Computed properties of Ba2ScO3F (P4/nmm)

Ba2ScO3F was derived from Ba2YO3F (P4/nmm; itself a constructed crystal) by replacing Y by Sc.

Structure relaxed by HSE06 in a DFT program. Relaxed separately: r2SCAN and the machine-learned potential SevenNet-l3i5.

Computing times, on virtual CPUs of a shared AMD EPYC server
Method | k-points | One run
HSE06 | 6×6×2 | 61 s on 2 CPUs
r2SCAN | 6×6×2 | 39 s on 1 CPU
r2SCAN+D3(BJ) | 6×6×2 | 21 s on 1 CPU
HSEsol | 5×5×2 | 47 s on 2 CPUs
SevenNet-l3i5 | n/a | under 1 s on 1 CPU
One run is the wall time to compute the 14-atom cell from scratch, at fixed geometry with those k-points, plus any analysis of its bands, orbitals and charges, which differs between methods. Semilocal runs correct the energies, forces and stresses of HSEsol for a coarse k-mesh, and a single run's time leaves them out.

For the thermal conductivity, force constants were fitted to randomly displaced supercells, with k-meshes of their own, for the phonons' Boltzmann equation with three-phonon, four-phonon and isotope scattering. The crystal is perfect, ordered and at its 0 K volume, and conduction and scattering by electrons are left out. With r2SCAN or PBEsol, half of about 90 measured crystals came within a fifth and nine in ten within a factor of 2, not counting the softest and most anharmonic, for which no value is given. Heat that tunnels between modes is added, by Wigner's formula. Where vibrations are sensitive to thermal motion, as here, PBEsol has typically come out a sixth too low.

The crystal is tetragonal (P4/nmm). Its primitive cell in extended XYZ format, in Å:
14
Lattice="4.133 0 0 0 4.133 0 0 0 13.7" pbc="T T T"
O 2.066 0 12.481
O 0 2.066 1.219
O 0 0 3.507
O 2.066 2.066 10.193
O 2.066 2.066 3.507
O 0 0 10.193
F 2.066 0 7.919
F 0 2.066 5.781
Sc 2.066 0 10.491
Sc 0 2.066 3.209
Ba 2.066 0 1.414
Ba 0 2.066 12.286
Ba 2.066 0 5.177
Ba 0 2.066 8.523

At 0 K, PBEsol in a DFT program finds no imaginary vibration at the zone centre.

Band gap (eV): HSE06 gives 4.99, r2SCAN gives 3.96
Formation energy (eV/atom): HSE06 gives −3.385, r2SCAN gives −3.555, SevenNet-l3i5 gives −3.256
Volume per atom (Å³): HSE06 gives 16.72, r2SCAN gives 16.74, SevenNet-l3i5 gives 17.41
Mean lattice thermal conductivity at 300 K (W/(m K)): r2SCAN gives 3.50

In HSE06 the gap is indirect.